Lu6In2S11O (P1)

This crystal was built from Lu3ScO6 (R-3; itself a constructed crystal) by replacing Sc by In, then replacing 91.7% of the O by S in an ordered pattern.

We optimised the atoms and lattice with plane-wave r2SCAN in VASP. We then ran the hybrid HSE06 (VASP) on the result. For comparison we relaxed it with PBEsol (VASP).

Computing times, on virtual CPUs of a shared Intel Xeon server
Method | k-points | One run
r2SCAN (VASP) | 3×3×3 | 7.4 min on 16 CPUs
PBEsol (VASP) | 3×3×3 | 3.6 min on 16 CPUs
HSE06 (VASP) | 2×2×2 | 20 min on 16 CPUs
One run is the wall time to compute the 20-atom cell from scratch, at fixed geometry with those k-points, plus any analysis of its bands, orbitals and charges, which differs between methods.

The formation energy's elemental references include the S8 molecule.

Band gap (eV): r2SCAN gives 2.23, HSE06 gives 2.81, PBEsol gives 1.74
Formation energy (eV/atom): r2SCAN gives −1.977, PBEsol gives −1.725
Volume per atom (Å³): r2SCAN gives 22.88, PBEsol gives 22.30
Harmonic-mean electron mass (m_e): r2SCAN gives 0.988, PBEsol gives 0.942

In r2SCAN the gap is indirect; the valence edge is mainly S p; the conduction edge is mainly In s and Lu d.

Its r2SCAN energy of mixing from Lu3InO6 and Lu3InS6 in the R-3 structure is +37 meV/atom.

Triclinic, P1 (No. 1), with a = 7.672 Å, b = 7.711 Å, c = 7.736 Å, α = 89.8°, β = 89.8°, γ = 89.8°
S (0.588, 0.813, 0.403), (0.404, 0.189, 0.593), (0.814, 0.396, 0.602), (0.185, 0.594, 0.417), (0.421, 0.583, 0.810), (0.595, 0.422, 0.182), (0.105, 0.318, 0.973), (0.917, 0.694, 0.037), (0.312, 0.964, 0.089), (0.943, 0.086, 0.315), (0.033, 0.910, 0.690)
O (0.670, 0.025, 0.889)
In (0.978, 0.016, 0.996), (0.506, 0.502, 0.496)
Lu (0.729, 0.052, 0.605), (0.250, 0.936, 0.420), (0.072, 0.573, 0.749), (0.933, 0.424, 0.263), (0.587, 0.775, 0.040), (0.458, 0.230, 0.934)